Relaxed structures: Fm-3m CaTe(100) on F-43m CdTe(110)

3 cells of CaTe(100) on 2 of CdTe(110), with [011] along [1-10]; the film is strained by +2.6% and −3.2% in the plane and +0.3% along its normal. The learned potential PET-MAD placed the film on the substrate, for up to three pairs of terminations. DFT then relaxed up to 6 Å on each side of the interface, with the rest of the substrate held and the rest of the film rigid, and the same atoms of each slab alone.

The interface (18 Ca, 20 Cd and 38 Te atoms), relaxed in r2SCAN+rVV10:
76
Lattice="4.6152 0 0 0 13.0538 0 0 0 53.76" pbc="T T F"
Te 4.613 5.041 6.931
Te 4.613 11.568 6.931
Cd 2.304 3.733 7.738
Cd 2.304 10.26 7.738
Cd 4.614 6.459 9.351
Cd 4.614 12.986 9.351
Te 2.305 1.579 9.48
Te 2.305 8.106 9.48
Cd 2.308 3.264 11.742
Te 0 4.895 11.742
Cd 2.308 9.79 11.742
Te 0 11.422 11.742
Cd 0 0 14.05
Te 2.308 1.632 14.05
Cd 0 6.527 14.05
Te 2.308 8.159 14.05
Cd 2.308 3.264 16.357
Te 0 4.895 16.357
Cd 2.308 9.79 16.357
Te 0 11.422 16.357
Cd 0 0 18.665
Te 2.308 1.632 18.665
Cd 0 6.527 18.665
Te 2.308 8.159 18.665
Cd 2.308 3.264 20.972
Te 0 4.895 20.972
Cd 2.308 9.79 20.972
Te 0 11.422 20.972
Cd 0 0 23.28
Te 2.308 1.632 23.28
Cd 0 6.527 23.28
Te 2.308 8.159 23.28
Cd 2.308 3.393 25.427
Te 0 4.932 25.558
Cd 2.307 9.767 25.622
Te 4.614 11.444 25.696
Cd 0.001 0.38 27.722
Te 2.309 1.922 27.774
Cd 4.613 6.463 27.923
Te 2.305 8.061 27.88
Te 4.614 5.06 30.57
Te 4.614 0.557 30.844
Ca 2.306 2.822 30.768
Ca 2.306 7.319 30.909
Te 4.614 9.423 31.012
Ca 2.306 11.466 31.044
Ca 4.613 0.673 34.043
Te 2.305 2.871 33.961
Ca 4.613 5.046 33.987
Te 2.305 7.18 34.062
Ca 4.613 9.381 34.088
Te 2.305 11.575 34.129
Te 4.614 0.679 37.225
Ca 2.306 2.855 37.225
Te 4.614 5.03 37.225
Ca 2.306 7.206 37.225
Te 4.614 9.382 37.225
Ca 2.306 11.557 37.225
Ca 4.614 0.679 40.415
Te 2.306 2.855 40.415
Ca 4.614 5.03 40.415
Te 2.306 7.206 40.415
Ca 4.614 9.382 40.415
Te 2.306 11.557 40.415
Te 0.001 0.681 43.569
Ca 2.312 2.857 43.621
Te 0.001 5.032 43.569
Ca 2.312 7.209 43.621
Te 0.001 9.383 43.569
Ca 2.312 11.56 43.621
Ca 0.002 0.681 46.665
Ca 0.002 5.032 46.665
Ca 0.002 9.383 46.665
Te 2.309 2.857 46.833
Te 2.309 7.208 46.833
Te 2.309 11.559 46.833

The strained slab of Fm-3m CaTe(100) alone (18 Ca and 18 Te atoms), relaxed in r2SCAN+rVV10:
36
Lattice="4.6152 0 0 0 13.0538 0 0 0 30.24" pbc="T T F"
Te 4.612 0.675 7.108
Te 4.613 5.028 7.111
Te 0 9.381 7.11
Ca 2.303 2.85 7.278
Ca 2.309 7.204 7.279
Ca 2.303 11.554 7.277
Ca 4.614 0.676 10.317
Ca 4.615 5.026 10.315
Ca 4.613 9.379 10.316
Te 2.306 2.851 10.371
Te 2.305 7.203 10.371
Te 2.305 11.555 10.371
Te 4.612 0.676 13.524
Ca 2.305 2.852 13.524
Te 4.612 5.028 13.524
Ca 2.305 7.204 13.524
Te 4.612 9.379 13.524
Ca 2.305 11.555 13.524
Ca 4.612 0.676 16.715
Te 2.305 2.852 16.715
Ca 4.612 5.028 16.715
Te 2.305 7.204 16.715
Ca 4.612 9.379 16.715
Te 2.305 11.555 16.715
Te 0 0.678 19.868
Ca 2.311 2.855 19.921
Te 0 5.029 19.868
Ca 2.311 7.206 19.921
Te 0 9.38 19.868
Ca 2.311 11.557 19.921
Ca 0.001 0.678 22.965
Ca 0.001 5.03 22.965
Ca 0.001 9.381 22.965
Te 2.308 2.854 23.132
Te 2.308 7.205 23.132
Te 2.308 11.556 23.132
